Relaxed structures: Fd-3m C(110) on I-42d CuAlTe2(110)

6 cells of C(110) on 1 of CuAlTe2(110), with [1-10] along [1-11]; the film is strained by −2.4% and −3.0% in the plane and +0.4% along its normal. The learned potential PET-MAD placed the film on the substrate, for up to three pairs of terminations. DFT then relaxed up to 6 Å on each side of the interface, with the rest of the substrate held and the rest of the film rigid, and the same atoms of each slab alone.

The interface (Al9C132Cu9H12Te18), relaxed in r2SCAN+rVV10:
180
Lattice="7.3394 0 0 -2.4061 6.9338 0 0 0 46.08" pbc="T T F"
Te -0.092 2.566 6.764
Te 2.344 6.087 7.106
Cu 6.935 0.307 7.806
Al 1.873 3.648 7.898
Cu -0.842 3.397 9.058
Al 3.651 0.074 9.27
Te 3.84 2.682 9.295
Te -1.187 5.999 9.279
Cu 2.492 3.472 11.34
Te 0.058 2.599 11.358
Te 2.444 6.05 11.429
Al 4.923 6.899 11.401
Cu 3.67 0 13.517
Te 3.663 2.569 13.479
Al -1.203 3.467 13.517
Te -1.166 6.098 13.555
Cu 0 0 15.645
Al 2.467 3.467 15.645
Te 2.504 6.098 15.607
Te -0.007 2.569 15.682
Te -1.21 6.036 17.734
Al 3.67 0 17.772
Te 3.707 2.631 17.81
Cu -1.203 3.467 17.772
Al 7.286 0.031 19.84
Te 0.061 2.637 19.84
Cu 2.45 3.535 19.844
Te 2.403 6.071 19.988
Te 3.638 2.49 21.907
Al 6.078 3.358 22.001
Te -1.317 5.991 21.993
Cu 1.104 6.865 22.279
Te 0.469 2.532 23.903
Te 2.75 5.948 24.009
Cu -0.43 6.394 24.334
Al 4.253 2.852 24.425
C 0.645 3.962 25.628
C 5.528 3.99 25.585
C -0.572 4.799 25.631
C 0.678 0.386 25.749
C 3.082 0.477 25.743
C 5.521 0.469 25.651
C 6.815 1.211 25.655
C 4.303 1.302 25.657
C 3.137 3.873 25.714
C 1.931 4.71 25.655
C 1.866 1.208 25.761
C 4.32 4.749 25.791
C -0.573 2.167 26.89
C 1.871 2.192 26.922
C 4.327 2.158 26.944
C 0.652 3.042 26.902
C 5.546 3.036 26.905
C -0.547 5.612 26.94
C 1.901 5.615 26.921
C 0.682 6.47 26.932
C 3.126 6.503 26.929
C 3.105 3.02 26.959
C 4.337 5.644 26.96
C -1.768 6.466 26.968
C 0.646 0.421 28.207
C 3.091 0.425 28.201
C 5.536 0.429 28.197
C 1.866 1.295 28.197
C 4.322 1.296 28.204
C 6.767 1.296 28.192
C 0.66 3.89 28.195
C 3.11 3.886 28.214
C 5.56 3.891 28.189
C -0.553 4.757 28.2
C 1.892 4.756 28.199
C 4.334 4.755 28.216
C -0.569 2.157 29.465
C 1.877 2.157 29.465
C 4.323 2.157 29.465
C 0.658 3.026 29.465
C 3.104 3.026 29.465
C 5.551 3.026 29.465
C -0.549 5.624 29.465
C 1.897 5.624 29.465
C 4.344 5.624 29.465
C -1.768 6.493 29.465
C 0.678 6.493 29.465
C 3.125 6.493 29.465
C 0.644 0.423 30.728
C 3.09 0.423 30.728
C 5.537 0.423 30.728
C 1.871 1.293 30.728
C 4.317 1.293 30.728
C 6.764 1.293 30.728
C 0.664 3.89 30.728
C 3.11 3.89 30.728
C 5.557 3.89 30.728
C -0.555 4.76 30.728
C 1.891 4.76 30.728
C 4.338 4.76 30.728
C -0.569 2.157 31.992
C 1.877 2.157 31.992
C 4.323 2.157 31.992
C 0.658 3.026 31.992
C 3.104 3.026 31.992
C 5.551 3.026 31.992
C -0.549 5.624 31.992
C 1.897 5.624 31.992
C 4.344 5.624 31.992
C -1.768 6.493 31.992
C 0.678 6.493 31.992
C 3.125 6.493 31.992
C 0.644 0.423 33.255
C 3.09 0.423 33.255
C 5.537 0.423 33.255
C 1.871 1.293 33.255
C 4.317 1.293 33.255
C 6.764 1.293 33.255
C 0.664 3.89 33.255
C 3.11 3.89 33.255
C 5.557 3.89 33.255
C -0.555 4.76 33.255
C 1.891 4.76 33.255
C 4.338 4.76 33.255
C -0.569 2.157 34.519
C 1.877 2.157 34.519
C 4.323 2.157 34.519
C 0.658 3.026 34.519
C 3.104 3.026 34.519
C 5.551 3.026 34.519
C -0.549 5.624 34.519
C 1.897 5.624 34.519
C 4.344 5.624 34.519
C -1.768 6.493 34.519
C 0.678 6.493 34.519
C 3.125 6.493 34.519
C 0.643 0.422 35.778
C 3.09 0.422 35.778
C 5.536 0.422 35.778
C 1.871 1.293 35.778
C 4.317 1.293 35.778
C 6.764 1.293 35.778
C 0.664 3.889 35.778
C 3.11 3.889 35.778
C 5.556 3.889 35.778
C -0.555 4.76 35.778
C 1.891 4.76 35.778
C 4.338 4.76 35.778
C -0.57 2.158 37.038
C 1.877 2.158 37.038
C 4.323 2.158 37.038
C 0.658 3.025 37.038
C 3.104 3.025 37.038
C 5.551 3.025 37.038
C -0.549 5.624 37.038
C 1.897 5.624 37.038
C 4.344 5.624 37.038
C -1.768 6.492 37.038
C 0.678 6.492 37.038
C 3.125 6.492 37.038
C 0.644 0.435 38.28
C 3.091 0.435 38.28
C 5.537 0.435 38.28
C 1.87 1.281 38.279
C 4.317 1.281 38.279
C 6.763 1.281 38.279
C 0.665 3.902 38.28
C 3.111 3.902 38.28
C 5.558 3.902 38.28
C -0.556 4.748 38.279
C 1.89 4.748 38.279
C 4.337 4.748 38.279
H -0.575 1.889 39.182
H 1.872 1.889 39.182
H 4.318 1.889 39.182
H 0.668 3.294 39.183
H 3.115 3.294 39.183
H 5.561 3.294 39.183
H -0.554 5.356 39.182
H 1.892 5.356 39.182
H 4.338 5.356 39.182
H -1.758 6.761 39.183
H 0.689 6.761 39.183
H 3.135 6.761 39.183

The strained slab of Fd-3m C(110) alone (C132H12), relaxed in r2SCAN+rVV10:
144
Lattice="7.3394 0 0 -2.4061 6.9338 0 0 0 26.88" pbc="T T F"
C 0.102 0.315 6.757
C 2.552 0.315 6.755
C 4.998 0.317 6.755
C 1.329 1.004 6.754
C 3.776 1.007 6.755
C 6.223 1.009 6.755
C 0.126 3.782 6.759
C 2.571 3.779 6.761
C 5.016 3.782 6.759
C -1.096 4.471 6.76
C 1.352 4.474 6.759
C 3.794 4.474 6.76
C 1.334 1.988 7.847
C 6.228 1.991 7.849
C 0.136 6.267 7.85
C 3.783 1.988 7.851
C 0.116 2.799 7.853
C 2.561 2.795 7.854
C 5.007 2.799 7.853
C -1.089 5.457 7.852
C 1.356 5.457 7.853
C 3.801 5.463 7.85
C 2.579 6.27 7.85
C 5.03 6.266 7.852
C 0.102 0.231 9.143
C 2.544 0.229 9.142
C 4.995 0.233 9.144
C 1.329 1.099 9.145
C 3.772 1.096 9.146
C 6.224 1.099 9.145
C 0.119 3.698 9.143
C 2.57 3.698 9.142
C 5.014 3.698 9.144
C -1.099 4.566 9.146
C 1.349 4.563 9.147
C 3.797 4.566 9.143
C 1.337 1.964 10.404
C 3.783 1.964 10.404
C 6.23 1.964 10.404
C 0.118 2.834 10.404
C 2.564 2.834 10.404
C 5.011 2.834 10.404
C -1.089 5.431 10.404
C 1.357 5.431 10.404
C 3.804 5.431 10.404
C 0.138 6.301 10.404
C 2.584 6.301 10.404
C 5.031 6.301 10.404
C 0.104 0.231 11.668
C 2.55 0.231 11.668
C 4.997 0.231 11.668
C 1.331 1.101 11.668
C 3.777 1.101 11.668
C 6.224 1.101 11.668
C 0.124 3.698 11.668
C 2.57 3.698 11.668
C 5.017 3.698 11.668
C -1.095 4.567 11.668
C 1.351 4.567 11.668
C 3.798 4.567 11.668
C 1.337 1.964 12.931
C 3.783 1.964 12.931
C 6.23 1.964 12.931
C 0.118 2.834 12.931
C 2.564 2.834 12.931
C 5.011 2.834 12.931
C -1.089 5.431 12.931
C 1.357 5.431 12.931
C 3.804 5.431 12.931
C 0.138 6.301 12.931
C 2.584 6.301 12.931
C 5.031 6.301 12.931
C 0.104 0.231 14.194
C 2.55 0.231 14.194
C 4.997 0.231 14.194
C 1.331 1.101 14.195
C 3.777 1.101 14.195
C 6.224 1.101 14.195
C 0.124 3.698 14.194
C 2.57 3.698 14.194
C 5.017 3.698 14.194
C -1.095 4.567 14.195
C 1.351 4.567 14.195
C 3.798 4.567 14.195
C 1.337 1.964 15.458
C 3.783 1.964 15.458
C 6.23 1.964 15.458
C 0.118 2.834 15.458
C 2.564 2.834 15.458
C 5.011 2.834 15.458
C -1.089 5.431 15.458
C 1.357 5.431 15.458
C 3.804 5.431 15.458
C 0.138 6.301 15.458
C 2.584 6.301 15.458
C 5.031 6.301 15.458
C 0.103 0.23 16.717
C 2.55 0.23 16.717
C 4.996 0.23 16.717
C 1.331 1.101 16.717
C 3.777 1.101 16.717
C 6.224 1.101 16.717
C 0.124 3.697 16.717
C 2.57 3.697 16.717
C 5.016 3.697 16.717
C -1.095 4.567 16.717
C 1.351 4.567 16.717
C 3.798 4.567 16.717
C 1.337 1.965 17.978
C 3.783 1.965 17.978
C 6.23 1.965 17.978
C 0.118 2.833 17.977
C 2.564 2.833 17.977
C 5.011 2.833 17.977
C -1.089 5.432 17.978
C 1.357 5.432 17.978
C 3.804 5.432 17.978
C 0.138 6.3 17.977
C 2.585 6.3 17.977
C 5.031 6.3 17.977
C 0.104 0.242 19.219
C 2.551 0.242 19.219
C 4.997 0.242 19.219
C 1.33 1.089 19.218
C 3.776 1.089 19.218
C 6.223 1.089 19.218
C 0.125 3.709 19.219
C 2.571 3.709 19.219
C 5.018 3.709 19.219
C -1.096 4.556 19.218
C 1.35 4.556 19.218
C 3.797 4.556 19.218
H 1.332 1.697 20.122
H 3.778 1.697 20.122
H 6.225 1.697 20.122
H 0.128 3.102 20.122
H 2.575 3.102 20.122
H 5.021 3.102 20.122
H -1.094 5.164 20.122
H 1.352 5.164 20.122
H 3.799 5.164 20.122
H 0.149 6.569 20.122
H 2.595 6.569 20.122
H 5.042 6.569 20.122
